Tetragonal Nb5Cr4Al from first principles

The starting structure is a guess, made by putting other elements into a known structure and scaling its cell.

Method
Structure relaxed by r2SCAN in our DFT code. Also run on that structure: the hybrid HSE06 (our DFT code). Relaxed separately: PBEsol (our DFT code) and the machine-learned potential SevenNet-0.

Computing times, on virtual CPUs of a shared Intel Xeon server
Method | k-points | One run
r2SCAN (our DFT code) | 10×10×2 | 1.8 min on 1 CPU
r2SCAN (VASP) | 10×10×2 | not given
PBEsol (our DFT code) | 10×10×2 | 61 s on 1 CPU
r2SCAN (our DFT code, second run) | 10×10×2 | 65 s on 1 CPU
HSE06 (our DFT code) | 10×10×2 | 89 s on 6 CPUs
HISS (our DFT code) | 10×10×2 | 2.6 min on 6 CPUs
SevenNet-0 | n/a | under 1 s on 1 CPU
One run is the wall time to compute the 10-atom cell from scratch, at fixed geometry with those k-points, plus any analysis of its bands, orbitals and charges, which differs between methods.

The properties listed below are for a state with no moment on Cr. HSE06 tends to make a metal's bands too wide and its moments too large, so a GGA is often nearer to measurement. The density of states is a broadened average over interpolated bands, and can be 20% or more from the value at the Fermi level itself.

Structure
The crystal is tetragonal, P4/mmm (No. 123), with a = 3.130 Å, c = 15.450 Å. Its sites are Al 1d (1/2, 1/2, 1/2); Cr 2h (1/2, 1/2, 0.0995), 2h (1/2, 1/2, 0.3005); Nb 1a (0, 0, 0), 2g (0, 0, 0.1970), 2g (0, 0, 0.3903).

Stability
At 0 K, PBEsol finds no imaginary vibration at the zone centre, though SevenNet-0 finds it unstable against strain. In r2SCAN it is unstable against its elements.

Properties
Property | Method and value
Formation energy (eV/atom) | r2SCAN gives 0.093, PBEsol gives 0.015, SevenNet-0 gives −0.044
Volume per atom (Å³) | r2SCAN gives 15.14, PBEsol gives 14.80, SevenNet-0 gives 15.28
Bulk modulus (GPa) | PBEsol gives 199
Density of states at E_F (states/eV per atom) | r2SCAN gives 0.69, HSE06 gives 0.55, PBEsol gives 0.77
Shear modulus (GPa) | PBEsol gives 54
Debye temperature from elasticity (K) | PBEsol gives 359
Highest phonon at Γ (cm⁻¹) | PBEsol gives 313, SevenNet-0 gives 299

It has no band gap in r2SCAN, and the states at the Fermi level are mainly Cr d and Nb d. It has none in HSE06 or HISS either.